Relaxed structures from a DFT study of an N vacancy near the interface of Si3N4 on the polar faces of GaN

They can include metastable forms and reference structures, such as a clean host or a free molecule. Learned potentials proposed many of the starting structures, and made any amorphous part.

A periodic cell (Ga75H21N145Si50, charge +2, net moment 1 μB), relaxed in r2SCAN:
291
Lattice="11.4786 0 0 -0.4415 11.4701 0 -0.2932 -0.2245 23.9293" pbc="T T T"
H 7.221 10.297 0.03
N 10.177 1.222 0.457
N 0.038 6.6 0.562
N 9.194 4.391 0.693
N 1.7 0.421 0.83
N 7.006 1.951 0.788
N 3.862 2.702 0.84
N 0.779 3.549 0.84
N 6.138 4.97 0.772
N 3.064 5.765 0.848
N 2.174 8.843 0.839
N 10.55 9.621 0.786
N 4.316 11.078 0.793
N 8.313 7.344 0.921
N 5.272 8.067 0.898
N 7.426 10.392 1.013
Ga 8.745 2.486 1.269
Ga 9.243 10.956 1.324
Ga 0.42 1.663 1.374
Ga 5.71 3.157 1.422
Ga 10.961 4.85 1.438
Ga 4.753 6.254 1.423
Ga 1.796 7.016 1.38
Ga 10.139 7.831 1.361
Ga 0.85 10.174 1.39
Ga 6.544 0.266 1.467
Ga 3.38 0.89 1.465
Ga 2.6 4.077 1.469
Ga 7.855 5.553 1.467
Ga 3.923 9.324 1.503
Ga 7.006 8.602 1.564
N 0.362 1.734 3.341
N 8.799 2.499 3.274
N 10.971 4.822 3.348
N 10.108 7.838 3.314
N 9.223 10.93 3.298
N 6.537 0.192 3.41
N 3.476 0.942 3.409
N 5.66 3.254 3.374
N 2.575 3.997 3.408
N 7.878 5.544 3.382
N 4.814 6.31 3.386
N 1.695 7.08 3.355
N 3.911 9.358 3.417
N 0.817 10.118 3.362
N 7.005 8.605 3.464
Ga 1.684 0.442 3.992
Ga 10.095 1.23 3.99
Ga 7.016 1.991 3.968
Ga 3.904 2.729 4.03
Ga 0.808 3.503 4.002
Ga 9.212 4.263 3.988
Ga 6.104 5.027 4.021
Ga 3.026 5.801 3.991
Ga -0.05 6.595 4.022
Ga 8.354 7.329 4.021
Ga 2.122 8.855 4.022
Ga 10.533 9.64 3.976
Ga 7.46 10.419 4.008
Ga 5.231 8.077 4.059
Ga 4.345 11.15 4.059
N 7.005 1.988 5.934
N 9.211 4.277 5.936
N 10.524 9.644 5.936
N 1.683 0.454 5.964
N 10.09 1.223 5.952
N 3.897 2.743 5.981
N 0.804 3.512 5.956
N 6.111 5.036 5.962
N 3.017 5.807 5.953
N -0.071 6.582 5.968
N 8.339 7.343 5.96
N 5.223 8.094 5.991
N 2.124 8.871 5.97
N 7.452 10.411 5.959
N 4.338 11.157 6.004
Ga 6.559 0.207 6.586
Ga 3.44 0.965 6.611
Ga 0.374 1.733 6.614
Ga 8.763 2.495 6.577
Ga 5.671 3.249 6.581
Ga 2.569 4.027 6.594
Ga 10.973 4.79 6.593
Ga 7.88 5.554 6.565
Ga 4.779 6.301 6.599
Ga 1.704 7.085 6.596
Ga 10.096 7.876 6.602
Ga 6.999 8.621 6.573
Ga 3.888 9.364 6.604
Ga 0.802 10.145 6.612
Ga 9.215 10.911 6.603
N 8.755 2.507 8.528
N 5.659 3.251 8.535
N 7.869 5.572 8.505
N 4.777 6.298 8.549
N 1.702 7.094 8.543
N 6.982 8.627 8.519
N 3.876 9.352 8.549
N 6.543 0.198 8.553
N 3.432 0.969 8.581
N 0.378 1.737 8.591
N 2.564 4.03 8.557
N 10.979 4.797 8.55
N 10.093 7.907 8.556
N 0.804 10.146 8.589
N 9.211 10.917 8.566
Ga 9.19 4.307 9.128
Ga -0.069 6.608 9.141
Ga 8.318 7.359 9.124
Ga 5.223 8.088 9.141
Ga 4.316 11.133 9.128
Ga 1.676 0.441 9.246
Ga 10.075 1.239 9.182
Ga 6.991 1.991 9.153
Ga 3.89 2.768 9.173
Ga 0.819 3.523 9.233
Ga 6.117 5.032 9.151
Ga 3.004 5.812 9.194
Ga 2.118 8.861 9.222
Ga 7.443 10.394 9.164
Ga 10.532 9.68 9.275
N 8.314 7.389 11.047
N 10.056 1.267 11.125
N 6.987 1.978 11.117
N 9.171 4.35 11.06
N 6.117 5.006 11.109
N 2.995 5.815 11.146
N -0.084 6.648 11.069
N 5.222 8.066 11.09
N 7.429 10.396 11.133
N 4.269 11.089 11.087
N 3.885 2.766 11.151
N 0.811 3.539 11.241
N 2.12 8.84 11.192
N 1.687 0.424 11.267
N 10.537 9.75 11.316
Ga 6.49 0.171 11.623
Ga 3.469 0.965 11.633
Ga 10.932 4.877 11.643
Ga 8.756 2.573 11.697
Ga 5.67 3.234 11.733
Ga 7.848 5.637 11.721
Ga 4.782 6.273 11.717
Ga 10.057 7.911 11.733
Ga 6.974 8.605 11.711
Ga 0.33 1.73 11.847
Ga 1.655 7.05 11.815
Ga 3.901 9.284 11.751
Ga 9.123 11.021 11.838
Ga 2.585 4.068 11.898
Ga 0.891 10.094 12.016
H 3.84 1.168 13.441
H 0.214 1.515 13.39
N 6.13 0.053 13.459
N 8.871 2.949 13.57
N 10.735 5.203 13.581
N 4.993 6.136 13.628
N 9.946 7.838 13.64
N 6.93 8.338 13.623
N 8.03 5.797 13.65
N 9.028 0.039 13.847
N 5.537 3.091 13.798
N 2.968 4.26 13.768
N 1.373 7.088 13.753
N 3.991 8.694 13.78
H -0.06 4.545 13.982
N 1.491 9.766 13.998
H 6.517 3.213 14.074
Si 9.089 4.58 14.088
Si -0.269 6.839 14.237
Si 8.342 7.444 14.169
Si 5.438 7.656 14.236
H 4.176 9.621 14.193
Si 5.181 1.248 14.272
Si 4.577 4.639 14.313
H 0.419 2.666 14.389
H 9.291 10.992 14.43
Si 2.331 8.312 14.493
Si 6.968 11.176 14.508
Si 8.863 1.698 14.721
N 0.547 3.388 15.109
Si 2.169 3.883 15.211
Si 0.797 10.461 15.326
N 7.315 1.326 15.378
N 1.548 0.653 15.58
N 10.563 10.674 15.678
N 4.713 0.519 15.816
N 3.303 2.676 15.795
N 9.192 4.327 15.758
N 10.129 1.84 15.894
N 5.579 7.824 15.949
N 8.38 7.88 15.878
N -0.41 6.802 15.997
N 6.741 10.38 15.971
Si 10.612 3.456 16.137
N 4.753 4.751 16.055
Si -0.082 0.807 16.284
Si 3.057 1.097 16.264
N 2.729 8.018 16.261
H 9.053 5.12 16.369
N 1.992 5.22 16.363
Si 6.964 8.746 16.447
Si 6.446 0.526 16.667
Si 4.522 3.236 16.868
Si 9.735 7.594 16.875
N 1.034 9.751 16.952
Si 0.509 5.7 17.054
Si 4.284 7.985 17.053
Si 3.497 5.316 17.18
Si -0.57 10.214 17.306
N 5.764 2.178 17.559
N -0.362 4.202 17.57
H 6.599 2.768 17.659
Si 1.691 8.413 17.699
H 6.891 6.046 17.829
N 2.708 1.26 17.927
N -0.165 0.337 18.009
N 10.143 8.92 17.981
N 3.561 3.902 18.148
N 9.466 6.42 18.077
N 4.047 6.608 18.117
N 7.06 8.85 18.159
N 7.111 0.314 18.296
H 2.3 0.458 18.386
N 0.76 6.918 18.405
Si 7.994 6.005 18.806
Si 2.74 2.649 18.927
Si 7.434 10.391 18.925
Si 10.138 3.929 19.034
N 9.728 2.261 19.165
Si 5.955 1.225 19.256
H 8.721 2.229 19.278
Si 10.673 6.604 19.296
N 8.43 4.454 19.382
N 2.078 8.753 19.426
Si 10.404 0.71 19.454
N 9.027 10.694 19.581
Si 6.54 8.15 19.701
Si 10.12 9.313 19.715
Si 4.329 6.255 19.821
N 5.031 -0.131 19.945
N -0.363 5.083 19.943
N 1.379 2.993 19.965
N 3.925 2.23 20.08
N 5.469 4.896 20.153
N 7.555 6.894 20.227
Si 1.701 7.244 20.204
N 4.927 7.914 20.248
N 6.462 2.512 20.324
N 2.614 5.809 20.331
N 9.994 7.754 20.336
N 6.685 9.76 20.344
N 2.188 0.301 20.501
Si 7.158 4.085 20.466
Si 1.201 4.614 20.626
Si 1.739 10.052 20.607
N 0.001 9.883 20.655
Si 3.826 0.684 20.807
Si 4.936 3.359 20.75
Si 4.828 9.701 20.836
Si 1.175 1.574 21.073
H -0.346 10.726 21.14
N 11.039 0.916 21.17
Si 8.758 7.352 21.472
H 0.238 8.241 21.631
N 0.757 7.361 21.69
N 3.174 9.861 21.674
Si 7.311 10.079 21.944
N 8.39 0.276 22.17
N 7.379 4.311 22.191
N 0.781 4.793 22.31
N 9.584 5.986 22.341
N 8.279 8.736 22.308
N 4.541 3.617 22.396
N 5.563 10.11 22.427
N 4.128 0.917 22.471
Si 9.835 1.239 22.539
N 1.718 2.285 22.542
N 10.141 3.016 22.518
H 7.612 0.785 22.612
H 5.491 6.102 22.56
Si -0.151 6.19 22.703
Si 8.989 4.371 22.858
Si 5.795 4.713 22.965
Si 4.087 10.806 22.986
Si 3.463 2.382 23.056
Si 0.405 3.322 23.054
H 1.939 8.613 23.748
H 10.18 9.381 23.694
H 7.965 7.271 23.84
H 5.014 7.896 23.808

A periodic cell (Ga75H21N145Si50, charge +3), relaxed in r2SCAN:
291
Lattice="11.4786 0 0 -0.4415 11.4701 0 -0.2932 -0.2245 23.9293" pbc="T T T"
H 7.221 10.304 0.037
N 10.182 1.224 0.462
N 0.044 6.603 0.564
N 9.198 4.394 0.697
N 1.706 0.425 0.831
N 7.01 1.954 0.787
N 3.867 2.704 0.848
N 0.783 3.553 0.846
N 6.14 4.971 0.774
N 3.069 5.768 0.845
N 2.18 8.847 0.845
N 10.555 9.625 0.789
N 4.321 11.08 0.806
N 8.317 7.347 0.924
N 5.277 8.07 0.904
N 7.431 10.396 1.019
Ga 8.748 2.49 1.277
Ga 9.248 10.958 1.331
Ga 0.426 1.665 1.381
Ga 5.716 3.158 1.432
Ga 10.965 4.853 1.445
Ga 4.755 6.258 1.429
Ga 1.803 7.02 1.385
Ga 10.143 7.836 1.365
Ga 0.855 10.178 1.397
Ga 6.552 0.271 1.478
Ga 3.382 0.892 1.477
Ga 2.606 4.083 1.476
Ga 7.858 5.557 1.472
Ga 3.928 9.324 1.515
Ga 7.01 8.605 1.57
N 0.366 1.74 3.345
N 8.803 2.506 3.277
N 10.113 7.844 3.317
N 9.228 10.937 3.301
N 6.542 0.199 3.417
N 3.481 0.949 3.416
N 5.665 3.26 3.378
N 2.58 4.004 3.412
N 10.975 4.829 3.352
N 7.882 5.55 3.384
N 4.818 6.316 3.39
N 1.7 7.086 3.358
N 3.916 9.363 3.425
N 0.822 10.124 3.366
N 7.01 8.611 3.469
Ga 1.688 0.449 3.998
Ga 10.099 1.236 3.993
Ga 7.021 1.999 3.974
Ga 3.908 2.737 4.034
Ga 0.812 3.51 4.005
Ga 9.216 4.271 3.991
Ga 6.109 5.034 4.025
Ga 3.031 5.808 3.996
Ga -0.045 6.602 4.024
Ga 8.358 7.335 4.024
Ga 2.126 8.861 4.026
Ga 10.538 9.646 3.978
Ga 7.465 10.425 4.012
Ga 5.237 8.082 4.064
Ga 4.35 11.157 4.064
N 7.009 1.999 5.938
N 9.215 4.287 5.939
N 10.528 9.653 5.938
N 1.686 0.464 5.968
N 10.094 1.233 5.954
N 3.902 2.754 5.985
N 0.808 3.522 5.958
N 6.116 5.045 5.965
N 3.022 5.816 5.957
N -0.067 6.591 5.97
N 8.344 7.351 5.964
N 5.228 8.102 5.996
N 2.129 8.88 5.974
N 7.457 10.42 5.963
N 4.343 11.166 6.009
Ga 6.565 0.217 6.585
Ga 3.444 0.975 6.609
Ga 0.377 1.744 6.612
Ga 8.768 2.506 6.578
Ga 5.675 3.259 6.582
Ga 2.573 4.037 6.594
Ga 10.977 4.8 6.593
Ga 7.884 5.564 6.566
Ga 4.784 6.31 6.6
Ga 1.708 7.094 6.595
Ga 10.101 7.885 6.601
Ga 7.004 8.63 6.573
Ga 3.892 9.373 6.603
Ga 0.806 10.155 6.609
Ga 9.219 10.922 6.6
N 8.759 2.52 8.531
N 5.664 3.264 8.539
N 7.873 5.584 8.509
N 1.706 7.105 8.544
N 6.989 8.64 8.523
N 6.549 0.213 8.553
N 3.437 0.984 8.582
N 0.381 1.751 8.59
N 2.567 4.043 8.56
N 10.983 4.81 8.553
N 4.781 6.309 8.553
N 10.098 7.918 8.557
N 3.882 9.364 8.552
N 0.808 10.159 8.589
N 9.216 10.931 8.565
Ga 9.195 4.319 9.127
Ga 6.123 5.044 9.149
Ga -0.065 6.62 9.139
Ga 8.325 7.37 9.12
Ga 5.23 8.099 9.134
Ga 4.323 11.149 9.116
Ga 1.678 0.457 9.233
Ga 10.079 1.253 9.179
Ga 6.996 2.005 9.152
Ga 3.895 2.783 9.167
Ga 0.822 3.535 9.229
Ga 3.007 5.823 9.189
Ga 2.121 8.874 9.21
Ga 7.448 10.41 9.156
Ga 10.534 9.692 9.265
N 8.323 7.403 11.048
N 10.06 1.282 11.124
N 6.991 1.995 11.121
N 9.176 4.365 11.062
N 6.122 5.022 11.115
N 2.999 5.828 11.147
N -0.078 6.663 11.073
N 5.23 8.079 11.092
N 7.433 10.415 11.13
N 4.276 11.11 11.08
N 3.889 2.784 11.153
N 0.814 3.553 11.241
N 2.124 8.855 11.19
N 1.689 0.443 11.258
N 10.539 9.764 11.312
Ga 6.495 0.189 11.62
Ga 3.47 0.982 11.611
Ga 10.937 4.891 11.639
Ga 8.762 2.587 11.694
Ga 5.675 3.249 11.73
Ga 7.855 5.651 11.716
Ga 4.784 6.284 11.705
Ga 10.065 7.927 11.73
Ga 6.988 8.625 11.69
Ga 3.907 9.308 11.714
Ga 0.332 1.745 11.843
Ga 1.661 7.063 11.803
Ga 9.128 11.037 11.829
Ga 2.585 4.079 11.89
Ga 0.889 10.119 11.984
H 3.832 1.186 13.444
H 0.223 1.524 13.389
N 6.127 0.07 13.459
N 8.882 2.963 13.57
N 10.744 5.221 13.582
N 4.987 6.158 13.636
N 9.958 7.856 13.644
N 6.949 8.36 13.614
N 8.035 5.814 13.653
N 9.027 0.053 13.844
N 5.531 3.111 13.812
N 2.961 4.279 13.769
N 1.387 7.11 13.761
N 4.004 8.725 13.772
H -0.055 4.558 13.979
N 1.501 9.802 13.987
H 6.512 3.231 14.086
Si 9.095 4.595 14.085
Si -0.262 6.853 14.237
Si 8.356 7.457 14.164
Si 5.456 7.688 14.176
H 4.195 9.659 14.166
Si 5.168 1.259 14.264
Si 4.565 4.654 14.311
H 0.411 2.671 14.382
Si 2.335 8.359 14.442
H 9.288 11.002 14.423
Si 6.968 11.199 14.506
Si 8.87 1.71 14.717
N 0.542 3.39 15.105
Si 2.16 3.884 15.202
Si 0.791 10.473 15.319
N 7.327 1.337 15.383
N 1.546 0.659 15.585
N 10.562 10.678 15.679
N 4.715 0.537 15.818
N 3.299 2.686 15.8
N 9.193 4.337 15.756
N 10.127 1.842 15.9
N 5.607 7.842 15.923
N 8.383 7.89 15.883
N -0.408 6.809 15.999
N 6.733 10.389 15.963
Si 10.607 3.458 16.134
N 4.715 4.778 16.067
Si -0.085 0.811 16.29
Si 3.057 1.101 16.261
N 2.754 8.061 16.276
H 9.053 5.125 16.373
N 1.969 5.219 16.375
Si 6.993 8.777 16.452
Si 6.449 0.556 16.671
Si 4.265 7.635 16.839
Si 4.534 3.235 16.857
Si 9.739 7.597 16.88
N 1.034 9.735 16.94
Si 0.481 5.697 17.06
Si 3.437 5.244 17.223
Si -0.57 10.214 17.305
N 5.778 2.199 17.549
N -0.368 4.197 17.572
H 6.611 2.787 17.67
Si 1.665 8.41 17.724
H 6.904 6.043 17.83
N 2.71 1.234 17.926
N -0.157 0.333 18.014
N 10.142 8.922 17.982
N 9.475 6.42 18.082
N 4.041 6.583 18.121
N 3.568 3.864 18.168
N 7.01 8.867 18.159
N 7.083 0.322 18.305
H 2.274 0.434 18.361
N 0.765 6.916 18.405
Si 8.004 6.002 18.812
Si 2.757 2.602 18.944
Si 7.415 10.407 18.937
Si 10.14 3.922 19.038
N 9.73 2.255 19.168
Si 5.914 1.236 19.27
H 8.726 2.224 19.316
Si 10.679 6.598 19.31
N 8.44 4.455 19.389
N 2.096 8.753 19.423
Si 10.406 0.706 19.46
N 9.019 10.693 19.575
Si 6.547 8.151 19.71
Si 10.115 9.312 19.717
N 5.028 -0.165 19.949
N -0.345 5.073 19.94
Si 4.347 6.242 19.865
N 4.002 2.176 20.042
N 1.421 2.983 19.986
N 5.474 4.887 20.15
N 7.562 6.896 20.226
Si 1.715 7.247 20.22
N 4.926 7.908 20.231
N 6.485 2.508 20.332
N 2.631 5.814 20.328
N 9.999 7.753 20.34
N 6.689 9.754 20.357
N 2.191 0.301 20.507
Si 7.176 4.076 20.479
Si 1.213 4.604 20.635
N 0.004 9.882 20.643
Si 1.74 10.053 20.612
Si 3.834 0.65 20.824
Si 4.956 3.342 20.757
Si 4.833 9.7 20.852
Si 1.176 1.564 21.092
H -0.343 10.723 21.134
N 11.041 0.91 21.175
Si 8.766 7.349 21.482
H 0.244 8.238 21.631
N 0.766 7.359 21.69
N 3.173 9.86 21.68
Si 7.318 10.078 21.959
N 8.392 0.274 22.177
N 7.382 4.317 22.197
N 0.792 4.791 22.312
N 9.594 5.981 22.338
N 8.286 8.733 22.31
N 4.537 3.61 22.39
N 5.564 10.101 22.438
N 4.133 0.912 22.479
N 10.146 3.016 22.519
H 7.615 0.782 22.624
Si 9.836 1.238 22.553
N 1.721 2.279 22.554
H 5.48 6.094 22.554
Si -0.143 6.186 22.713
Si 8.994 4.37 22.867
Si 5.792 4.711 22.972
Si 4.092 10.803 23.007
Si 3.465 2.376 23.069
Si 0.409 3.321 23.064
H 10.188 9.387 23.698
H 7.967 7.275 23.844
H 5.017 7.901 23.814
H 1.947 8.619 23.754

A periodic cell (Ga75H21N145Si50, charge +1), relaxed in r2SCAN:
291
Lattice="11.4786 0 0 -0.4415 11.4701 0 -0.2932 -0.2245 23.9293" pbc="T T T"
H 7.217 10.299 0.04
N 10.167 1.214 0.459
N 0.034 6.6 0.549
N 9.183 4.383 0.693
N 1.691 0.418 0.841
N 6.997 1.95 0.799
N 3.846 2.697 0.837
N 0.769 3.544 0.837
N 6.131 4.966 0.765
N 2.169 8.842 0.836
N 10.543 9.618 0.787
N 4.307 11.08 0.801
N 3.059 5.763 0.861
N 8.306 7.341 0.93
N 5.267 8.067 0.9
N 7.418 10.392 1.024
Ga 8.741 2.484 1.262
Ga 10.137 7.822 1.35
Ga 9.237 10.955 1.323
Ga 0.409 1.662 1.369
Ga 5.696 3.158 1.413
Ga 10.954 4.852 1.423
Ga 4.751 6.25 1.417
Ga 1.785 7.014 1.367
Ga 0.844 10.17 1.39
Ga 6.533 0.265 1.467
Ga 3.373 0.891 1.465
Ga 2.588 4.072 1.462
Ga 7.847 5.547 1.461
Ga 3.917 9.323 1.502
Ga 7.001 8.6 1.566
N 0.358 1.736 3.342
N 8.797 2.5 3.276
N 10.969 4.825 3.343
N 10.108 7.839 3.313
N 9.222 10.932 3.302
N 6.534 0.194 3.415
N 3.473 0.945 3.412
N 5.655 3.257 3.371
N 2.571 3.998 3.407
N 7.875 5.545 3.381
N 4.814 6.313 3.386
N 1.692 7.083 3.353
N 3.909 9.359 3.419
N 0.816 10.119 3.364
N 7.003 8.607 3.469
Ga 1.681 0.446 3.991
Ga 10.093 1.234 3.992
Ga 7.013 1.997 3.964
Ga 3.901 2.733 4.029
Ga 0.805 3.505 4
Ga 9.211 4.265 3.984
Ga 6.103 5.029 4.021
Ga 3.024 5.803 3.983
Ga -0.052 6.596 4.018
Ga 8.353 7.329 4.017
Ga 2.12 8.856 4.023
Ga 10.533 9.64 3.975
Ga 7.459 10.422 4.008
Ga 5.229 8.079 4.058
Ga 4.342 11.153 4.058
N 7.006 1.997 5.934
N 9.212 4.283 5.937
N 10.53 9.649 5.937
N 1.685 0.463 5.963
N 10.095 1.232 5.956
N 3.9 2.751 5.981
N 0.807 3.517 5.958
N 6.115 5.042 5.965
N 3.02 5.812 5.95
N -0.069 6.585 5.968
N 8.343 7.347 5.96
N 5.226 8.101 5.993
N 2.127 8.878 5.974
N 7.456 10.418 5.962
N 4.339 11.164 6.002
Ga 6.559 0.216 6.583
Ga 3.442 0.974 6.615
Ga 0.381 1.739 6.624
Ga 8.765 2.502 6.581
Ga 5.671 3.256 6.588
Ga 2.573 4.033 6.599
Ga 10.975 4.793 6.595
Ga 7.883 5.56 6.568
Ga 4.781 6.307 6.598
Ga 1.708 7.089 6.595
Ga 10.101 7.882 6.6
Ga 7.004 8.627 6.57
Ga 3.892 9.373 6.606
Ga 0.809 10.157 6.617
Ga 9.222 10.92 6.599
N 6.547 0.211 8.546
N 8.759 2.516 8.534
N 5.662 3.263 8.542
N 7.876 5.583 8.514
N 4.784 6.309 8.55
N 1.708 7.099 8.542
N 6.994 8.637 8.521
N 3.442 0.984 8.574
N 0.393 1.745 8.604
N 2.571 4.04 8.561
N 10.981 4.8 8.553
N 10.101 7.918 8.556
N 3.888 9.366 8.551
N 0.817 10.166 8.593
N 9.227 10.93 8.56
Ga 9.195 4.314 9.14
Ga -0.066 6.611 9.138
Ga 8.331 7.37 9.126
Ga 5.23 8.099 9.135
Ga 7.455 10.417 9.141
Ga 4.317 11.155 9.143
Ga 10.086 1.252 9.188
Ga 6.992 2.002 9.161
Ga 3.892 2.772 9.2
Ga 0.829 3.533 9.246
Ga 6.121 5.043 9.159
Ga 3.012 5.818 9.199
Ga 2.126 8.872 9.216
Ga 1.706 0.458 9.282
Ga 10.548 9.694 9.274
N 10.065 1.283 11.131
N 6.984 1.989 11.121
N 9.17 4.361 11.076
N 6.128 5.03 11.117
N -0.088 6.647 11.06
N 8.331 7.408 11.065
N 5.249 8.082 11.093
N 7.458 10.421 11.104
N 4.285 11.112 11.085
N 3.888 2.786 11.16
N 3.011 5.833 11.151
N 2.136 8.848 11.176
N 1.731 0.45 11.288
N 0.823 3.557 11.253
N 10.56 9.76 11.309
Ga 6.499 0.181 11.625
Ga 6.997 8.642 11.639
Ga 8.752 2.578 11.714
Ga 5.667 3.253 11.749
Ga 10.937 4.881 11.665
Ga 7.854 5.655 11.729
Ga 4.793 6.294 11.73
Ga 10.09 7.926 11.744
Ga 3.915 9.314 11.73
Ga 3.518 0.991 11.802
Ga 1.652 7.06 11.793
Ga 9.154 11.032 11.837
Ga 0.352 1.739 11.856
Ga 2.604 4.083 11.924
Ga 0.922 10.118 12.017
H 4.028 1.135 13.401
H 0.183 1.521 13.388
N 6.257 -0.072 13.471
N 8.794 2.931 13.589
N 10.698 5.196 13.592
N 8.019 5.878 13.672
N 5.044 6.201 13.651
N 1.349 7.088 13.705
N 9.985 7.864 13.653
N 6.987 8.62 13.682
N 3.999 8.74 13.727
N 5.599 3.166 13.777
N 2.977 4.325 13.794
N 8.999 -0.105 13.863
H 6.571 3.373 14.031
H -0.114 4.525 14.011
N 1.519 9.78 13.956
Si 9.04 4.584 14.106
Si 8.412 7.498 14.216
H 4.111 9.673 14.152
Si 7.02 10.475 14.248
Si 4.598 4.669 14.34
Si -0.258 6.822 14.27
Si 5.398 7.734 14.27
Si 5.589 1.249 14.412
H 0.425 2.649 14.411
Si 2.323 8.294 14.447
H 9.328 10.945 14.429
Si 8.715 1.612 14.717
N 0.526 3.386 15.117
Si 2.157 3.9 15.236
Si 0.884 10.539 15.283
N 7.134 1.502 15.399
N 1.531 0.745 15.501
N 10.666 10.6 15.714
N 4.741 0.494 15.793
N 3.321 2.704 15.792
N 9.159 4.323 15.765
N 10.06 1.782 15.852
N 8.425 7.914 15.91
N 6.818 10.367 15.94
N -0.407 6.775 16.021
N 5.606 7.893 15.967
Si 10.569 3.417 16.136
N 4.759 4.766 16.077
N 2.767 7.999 16.095
Si 3.071 1.117 16.211
Si -0.116 0.773 16.271
H 9.075 5.118 16.387
N 1.964 5.217 16.405
Si 7.013 8.745 16.513
Si 6.475 0.437 16.618
Si 4.519 3.241 16.896
Si 9.796 7.595 16.924
N 1.298 9.965 16.934
Si 4.253 7.965 17.015
Si 0.496 5.709 17.15
Si 3.478 5.313 17.197
Si -0.355 10.188 17.341
N 5.715 2.172 17.624
N 11.051 4.161 17.582
H 6.577 2.727 17.65
Si 2.431 8.98 17.66
H 6.804 6.065 17.831
N 2.725 1.263 17.891
N -0.136 0.318 18.012
N 10.318 8.901 17.988
N 9.392 6.419 18.089
N 4.08 6.6 18.101
N 3.54 3.903 18.161
N 7.064 8.83 18.199
N 7.108 0.279 18.273
H 2.321 0.456 18.343
N 0.614 6.699 18.589
Si 7.919 5.979 18.789
H 8.672 2.08 18.887
Si 2.708 2.642 18.912
Si 10.051 3.848 19.029
Si 7.438 10.373 18.953
N 9.648 2.177 19.145
Si 5.935 1.207 19.228
N 8.332 4.398 19.31
Si 10.392 0.666 19.444
Si 10.569 6.469 19.369
N 2.035 8.781 19.418
N 9.036 10.64 19.57
Si 6.513 8.128 19.737
Si 10.146 9.261 19.707
Si 4.272 6.24 19.826
N 5.004 -0.141 19.936
N 1.33 2.966 19.939
Si 1.586 7.199 19.997
N 3.846 2.229 20.112
N 10.93 4.925 20.056
N 5.427 4.875 20.164
N 7.503 6.848 20.245
N 6.405 2.472 20.345
N 2.568 5.798 20.279
N 9.92 7.72 20.335
N 4.894 7.913 20.254
Si 7.113 4.039 20.449
N 6.664 9.75 20.359
N 2.16 0.267 20.498
Si 1.127 4.587 20.601
Si 1.708 10.014 20.643
N -0.03 9.848 20.713
Si 3.795 0.671 20.801
Si 4.889 3.34 20.751
Si 4.795 9.69 20.845
Si 1.155 1.556 21.054
N 11.015 0.91 21.157
H -0.391 10.682 21.193
Si 8.708 7.332 21.485
N 0.711 7.311 21.601
H 0.189 8.188 21.569
N 3.155 9.855 21.703
Si 7.282 10.063 21.959
N 8.377 0.256 22.175
N 7.363 4.282 22.179
N 0.771 4.778 22.309
N 8.219 8.704 22.338
N 4.519 3.609 22.406
N 9.55 5.981 22.367
N 5.542 10.107 22.438
N 4.104 0.908 22.47
Si 9.819 1.231 22.522
N 1.693 2.267 22.533
N 10.121 3 22.531
H 7.592 0.78 22.583
H 5.487 6.095 22.557
Si -0.161 6.186 22.665
Si 8.971 4.36 22.849
Si 5.782 4.701 22.949
Si 3.439 2.374 23.047
Si 0.387 3.31 23.045
Si 4.066 10.804 22.989
H 1.935 8.614 23.744
H 10.182 9.38 23.695
H 7.958 7.279 23.85
H 5.012 7.9 23.81
